Relaxed structures: Pn-3m Cu2O(110) on P4/nmm BaZrN2(001)

2 cells of Cu2O(110) on 3 of BaZrN2(001), with [001] along [100]; the film is strained by +4.1% and −1.8% in the plane and −2.1% along its normal. The learned potential PET-MAD placed the film on the substrate, for up to three pairs of terminations. DFT then relaxed up to 6 Å on each side of the interface, with the rest of the substrate held and the rest of the film rigid, and the same atoms of each slab alone.

The interface (18 Ba, 64 Cu, 36 N, 32 O and 18 Zr atoms), relaxed in r2SCAN+rVV10:
168
Lattice="4.1627 0 0 0 12.488 0 0 0 60.48" pbc="T T F"
Ba 0.007 2.078 6.861
Ba 0.007 6.241 6.861
Ba 0.007 10.404 6.861
N 2.077 4.157 7.21
N 2.077 8.32 7.21
N 2.077 12.483 7.21
Zr 2.082 4.161 9.186
Zr 2.082 8.323 9.186
Zr 2.082 12.486 9.186
N 2.081 2.079 9.922
N 0.002 4.159 9.919
N 2.081 6.242 9.922
N 0.002 8.322 9.919
N 2.081 10.404 9.922
N 0.002 12.485 9.919
Zr 0 2.081 10.643
Zr 0 6.244 10.643
Zr 0 10.406 10.643
N 0 2.081 12.632
N 0 6.244 12.632
N 0 10.407 12.632
Ba 2.081 0 12.815
Ba 2.081 4.163 12.815
Ba 2.081 8.325 12.815
Ba 0 2.081 15.36
Ba 0 6.244 15.36
Ba 0 10.407 15.36
N 2.081 0 15.543
N 2.081 4.163 15.543
N 2.081 8.325 15.543
Zr 2.081 0 17.534
Zr 2.081 4.163 17.534
Zr 2.081 8.325 17.534
N 0 0 18.268
N 2.081 2.081 18.268
N 0 4.163 18.268
N 2.081 6.244 18.268
N 0 8.325 18.268
N 2.081 10.407 18.268
Zr 0 2.081 19.002
Zr 0 6.244 19.002
Zr 0 10.407 19.002
N 0 2.081 20.994
N 0 6.244 20.994
N 0 10.407 20.994
Ba 2.081 0 21.177
Ba 2.081 4.163 21.177
Ba 2.081 8.325 21.177
Ba 0 2.081 23.722
Ba 0 6.244 23.722
Ba 0 10.407 23.722
N 2.081 0 23.904
N 2.081 4.163 23.904
N 2.081 8.325 23.904
Zr 2.074 4.152 25.887
Zr 2.074 8.35 25.89
Zr 2.081 12.486 25.905
N 0.001 0.002 26.641
N 2.081 2.075 26.637
N 4.155 4.141 26.599
N 2.063 6.247 26.572
N 4.157 8.361 26.592
N 2.079 10.421 26.639
Zr 4.133 6.26 27.281
Zr 0.005 2.088 27.375
Zr 4.16 10.405 27.396
N 4.109 6.228 29.239
N 0.082 2.083 29.369
N 0.067 10.415 29.388
Ba 2.027 4.433 29.661
Ba 2.004 0.078 29.789
Ba 1.895 8.052 29.832
Cu 4.097 2.581 31.097
Cu 4.031 10.235 31.153
O 1.914 6.817 32.33
O 1.517 0.412 32.386
O 3.487 3.526 32.605
Cu 2.782 5.245 32.712
Cu 2.356 2.02 32.75
Cu 2.833 8.31 32.882
O 3.653 9.965 32.931
Cu 2.55 11.465 32.904
Cu 0.814 6.738 33.816
Cu 0.522 0.504 33.916
Cu 0.547 3.596 33.99
Cu 0.789 9.891 34.21
O 1.748 3.692 35.401
Cu 2.829 5.193 35.409
O 3.918 6.684 35.356
O 3.729 0.583 35.491
Cu 2.719 2.124 35.475
Cu 2.951 8.248 35.53
O 1.987 9.821 35.598
Cu 2.843 11.456 35.585
Cu 0.723 0.512 36.914
Cu 0.722 3.634 36.915
Cu 0.723 6.756 36.914
Cu 0.722 9.877 36.915
O 1.824 0.512 38.382
Cu 2.807 2.07 38.383
O 3.783 3.634 38.382
Cu 2.805 5.196 38.381
O 1.824 6.756 38.382
Cu 2.807 8.314 38.383
O 3.783 9.877 38.382
Cu 2.805 11.44 38.381
Cu 0.722 0.511 39.849
Cu 0.723 3.634 39.848
Cu 0.722 6.755 39.849
Cu 0.723 9.878 39.848
O 3.783 0.512 41.316
Cu 2.805 2.075 41.316
O 1.824 3.634 41.316
Cu 2.807 5.192 41.317
O 3.783 6.755 41.316
Cu 2.805 8.318 41.316
O 1.824 9.878 41.316
Cu 2.807 11.436 41.317
Cu 0.723 0.512 42.783
Cu 0.722 3.634 42.784
Cu 0.723 6.756 42.783
Cu 0.722 9.877 42.784
O 1.824 0.512 44.251
Cu 2.807 2.07 44.251
O 3.783 3.634 44.25
Cu 2.805 5.196 44.25
O 1.824 6.756 44.251
Cu 2.807 8.314 44.251
O 3.783 9.877 44.25
Cu 2.805 11.44 44.25
Cu 0.722 0.511 45.718
Cu 0.723 3.634 45.717
Cu 0.722 6.755 45.718
Cu 0.723 9.878 45.717
O 3.783 0.512 47.185
Cu 2.805 2.075 47.185
O 1.824 3.634 47.185
Cu 2.807 5.192 47.186
O 3.783 6.755 47.185
Cu 2.805 8.318 47.185
O 1.824 9.878 47.185
Cu 2.807 11.436 47.186
Cu 0.723 0.512 48.651
Cu 0.722 3.634 48.652
Cu 0.723 6.756 48.651
Cu 0.722 9.877 48.652
O 1.839 0.518 50.087
Cu 2.858 2.063 50.111
O 3.832 3.639 50.14
Cu 2.854 5.213 50.109
O 1.839 6.762 50.087
Cu 2.858 8.307 50.111
O 3.832 9.883 50.14
Cu 2.854 11.457 50.109
Cu 0.562 0.511 51.435
Cu 0.562 6.755 51.435
Cu 0.841 3.639 51.583
Cu 0.841 9.883 51.583
Cu 3.059 2.176 52.889
Cu 3.056 5.104 52.893
Cu 3.059 8.421 52.889
Cu 3.056 11.348 52.893
O 2.008 3.64 52.977
O 2.008 9.883 52.977
O 3.877 0.517 53.143
O 3.877 6.761 53.143
Cu 1.547 0.518 53.663
Cu 1.547 6.762 53.663

The strained slab of Pn-3m Cu2O(110) alone (64 Cu and 32 O atoms), relaxed in r2SCAN+rVV10:
96
Lattice="4.1627 0 0 0 12.488 0 0 0 35.84" pbc="T T F"
Cu 1.377 9.671 7.071
Cu 0.825 2.048 7.154
O 3.69 9.861 7.49
O 3.961 3.552 7.595
O 1.844 0.546 7.679
O 2.034 6.635 7.706
Cu 2.843 11.5 7.744
Cu 3.027 5.125 7.836
Cu 3.01 8.143 7.775
Cu 2.903 2.076 8.185
Cu 0.844 3.721 9.128
Cu 0.88 6.702 9.111
Cu 0.717 0.389 9.156
Cu 0.375 9.936 9.237
O 3.855 6.817 10.545
Cu 2.781 8.328 10.55
O 1.721 9.854 10.537
O 3.742 0.461 10.621
Cu 2.893 5.235 10.606
Cu 2.732 11.399 10.597
Cu 2.823 2.073 10.719
O 1.894 3.673 10.66
Cu 0.715 0.522 12.055
Cu 0.715 3.643 12.056
Cu 0.715 6.766 12.055
Cu 0.715 9.887 12.056
O 1.817 0.521 13.523
Cu 2.799 2.08 13.524
O 3.775 3.643 13.523
Cu 2.797 5.206 13.522
O 1.817 6.765 13.523
Cu 2.799 8.324 13.524
O 3.775 9.887 13.523
Cu 2.797 11.45 13.522
Cu 0.715 0.521 14.99
Cu 0.715 3.644 14.989
Cu 0.715 6.765 14.99
Cu 0.715 9.888 14.989
O 3.775 0.521 16.457
Cu 2.797 2.084 16.457
O 1.817 3.643 16.457
Cu 2.799 5.202 16.458
O 3.775 6.765 16.457
Cu 2.797 8.328 16.457
O 1.817 9.887 16.457
Cu 2.799 11.446 16.458
Cu 0.715 0.522 17.924
Cu 0.715 3.643 17.924
Cu 0.715 6.766 17.924
Cu 0.715 9.887 17.924
O 1.817 0.521 19.392
Cu 2.799 2.08 19.392
O 3.775 3.643 19.392
Cu 2.797 5.206 19.391
O 1.817 6.765 19.392
Cu 2.799 8.324 19.392
O 3.775 9.887 19.392
Cu 2.797 11.45 19.391
Cu 0.715 0.521 20.859
Cu 0.715 3.644 20.858
Cu 0.715 6.765 20.859
Cu 0.715 9.888 20.858
O 3.775 0.521 22.326
Cu 2.797 2.084 22.326
O 1.817 3.643 22.326
Cu 2.799 5.202 22.327
O 3.775 6.765 22.326
Cu 2.797 8.328 22.326
O 1.817 9.887 22.326
Cu 2.799 11.446 22.327
Cu 0.715 0.522 23.793
Cu 0.715 3.643 23.793
Cu 0.715 6.766 23.793
Cu 0.715 9.887 23.793
O 1.832 0.528 25.228
Cu 2.846 5.223 25.25
O 1.832 6.772 25.228
Cu 2.846 11.467 25.25
Cu 2.85 2.073 25.252
O 3.824 3.649 25.281
Cu 2.85 8.317 25.252
O 3.824 9.893 25.281
Cu 0.554 0.521 26.576
Cu 0.554 6.765 26.576
Cu 0.833 3.649 26.724
Cu 0.833 9.893 26.724
Cu 3.051 2.186 28.03
Cu 3.049 5.113 28.034
Cu 3.051 8.43 28.03
Cu 3.049 11.357 28.034
O 2.001 3.649 28.118
O 2.001 9.893 28.118
O 3.869 0.527 28.284
O 3.869 6.771 28.284
Cu 1.539 0.528 28.805
Cu 1.539 6.772 28.805
